Relaxed structures: Im-3m Ta(100) on Pnma NiSi(001)

3 cells of Ta(100) on 2 of NiSi(001), with [001] along [010]; the film is strained by +3.4% and +1.1% in the plane and −3.0% along its normal. The learned potential PET-MAD placed the film on the substrate, for up to three pairs of terminations. DFT then relaxed up to 6 Å on each side of the interface, with the rest of the substrate held and the rest of the film rigid, and the same atoms of each slab alone.

The interface (Ni20Si20Ta21), relaxed in r2SCAN+rVV10:
61
Lattice="3.3285 0 0 0 10.218 0 0 0 38.4" pbc="T T F"
Si 2.498 0.936 7.378
Si 2.498 6.045 7.378
Ni 0.832 2.421 7.795
Ni 0.832 7.53 7.795
Ni 0.833 5.022 8.457
Ni 0.833 10.131 8.457
Si 2.496 3.463 8.933
Si 2.496 8.572 8.933
Si 0.832 1.612 9.95
Si 0.832 6.721 9.95
Ni 2.496 0.024 10.505
Ni 2.496 5.133 10.505
Ni 2.496 2.599 11.165
Ni 2.496 7.708 11.165
Si 0.833 4.193 11.762
Si 0.833 9.302 11.762
Si 2.496 0.914 12.677
Si 2.496 6.023 12.677
Ni 0.832 2.513 13.265
Ni 0.832 7.622 13.265
Ni 0.832 5.068 13.948
Ni 0.832 10.177 13.948
Si 2.496 3.469 14.537
Si 2.496 8.578 14.537
Si 0.858 1.612 15.497
Si 0.846 6.765 15.457
Ni 2.508 5.16 15.979
Ni 2.532 0.019 16.14
Ni 2.511 7.731 16.722
Ni 2.526 2.575 16.751
Si 0.852 4.174 17.28
Si 0.861 9.276 17.485
Si 2.477 6.015 18.12
Si 2.635 0.987 18.425
Ni 0.869 2.572 18.905
Ni 0.701 7.57 18.969
Ni 0.834 5.088 19.376
Ni 1.039 10.199 19.586
Si 2.318 3.516 20.432
Si 2.219 6.853 20.535
Ta 0.5 1.63 21.472
Ta 0.467 8.666 21.531
Ta 0.571 5.143 21.843
Ta 2.132 0.052 23.138
Ta 2.211 3.341 23.184
Ta 2.199 6.927 23.231
Ta 0.521 1.718 24.797
Ta 0.541 5.134 24.812
Ta 0.517 8.571 24.813
Ta 2.19 0.032 26.407
Ta 2.19 3.438 26.407
Ta 2.19 6.844 26.407
Ta 0.525 1.733 28.032
Ta 0.525 5.139 28.032
Ta 0.525 8.546 28.032
Ta 2.186 0.029 29.676
Ta 2.186 3.435 29.676
Ta 2.186 6.841 29.676
Ta 0.52 1.733 31.056
Ta 0.52 5.139 31.056
Ta 0.52 8.545 31.056

The strained slab of Im-3m Ta(100) alone (Ta21), relaxed in r2SCAN+rVV10:
21
Lattice="3.3285 0 0 0 10.218 0 0 0 22.4" pbc="T T F"
Ta 0.814 1.95 6.53
Ta 0.814 5.356 6.53
Ta 0.814 8.762 6.53
Ta 2.479 0.247 7.913
Ta 2.479 3.653 7.913
Ta 2.479 7.059 7.913
Ta 0.816 1.95 9.54
Ta 0.816 5.356 9.539
Ta 0.816 8.762 9.539
Ta 2.481 0.247 11.197
Ta 2.481 3.653 11.197
Ta 2.481 7.059 11.197
Ta 0.816 1.949 12.823
Ta 0.816 5.355 12.823
Ta 0.816 8.761 12.823
Ta 2.477 0.244 14.466
Ta 2.477 3.65 14.466
Ta 2.477 7.056 14.466
Ta 0.811 1.948 15.847
Ta 0.811 5.354 15.847
Ta 0.811 8.76 15.847
